Relaxed surfaces of Cu2TiIn (Fm-3m)

Miller indices refer to the conventional cell with roughly a = 6.2 Å. A slab's termination, or an adsorbate's site, needn't be the most stable one. Unless it was free, the lattice is the bulk crystal's, which may come from another functional.

A (110) slab (8 Cu, 4 In and 4 Ti atoms), relaxed in r2SCAN:
16
Lattice="4.3827 0 0 0 6.1981 0 0 0 21.2741" pbc="T T F"
In 0 3.099 7.08
Ti 0 0 7.414
Cu 2.191 1.421 7.432
Cu 2.191 4.777 7.432
Cu 0 1.609 9.396
Cu 0 4.589 9.396
Ti 2.191 3.099 9.562
In 2.191 0 9.653
In 0 3.099 11.621
Ti 0 0 11.712
Cu 2.191 1.49 11.879
Cu 2.191 4.708 11.879
Cu 0 1.678 13.842
Cu 0 4.52 13.842
Ti 2.191 3.099 13.86
In 2.191 0 14.194

A (110) slab with H added as an adsorbate (16 Cu, 1 H, 8 In and 8 Ti atoms), relaxed in r2SCAN with the first 16 atoms held:
33
Lattice="4.3827 6.1981 0 -4.3827 6.1981 0 0 0 21.2741" pbc="T T F"
In 0 3.099 5.83
In 0 9.297 5.83
Ti 0 0 6.164
Cu -2.191 4.777 6.182
Cu 2.191 4.777 6.182
Ti 0 6.198 6.164
Cu -2.191 7.619 6.182
Cu 2.191 7.619 6.182
Cu 0 1.609 8.146
Cu 0 4.589 8.146
Cu 0 7.807 8.146
Cu 0 10.787 8.146
Ti -2.191 3.099 8.312
Ti 2.191 3.099 8.312
In -2.191 6.198 8.403
In 2.191 6.198 8.403
In 0 3.099 10.36
Ti 0 6.214 10.436
In 0 9.297 10.373
Ti 0 12.38 10.436
Cu -2.182 4.706 10.646
Cu 2.182 4.706 10.646
Cu -2.201 7.69 10.646
Cu 2.201 7.69 10.646
Cu 0 1.533 12.559
Ti -2.156 3.099 12.626
Ti 2.156 3.099 12.626
Cu 0 4.665 12.56
Cu 0 7.9 12.604
Cu 0 10.694 12.603
In -2.191 6.198 12.982
In 2.191 6.198 12.982
H 0 3.099 13.381
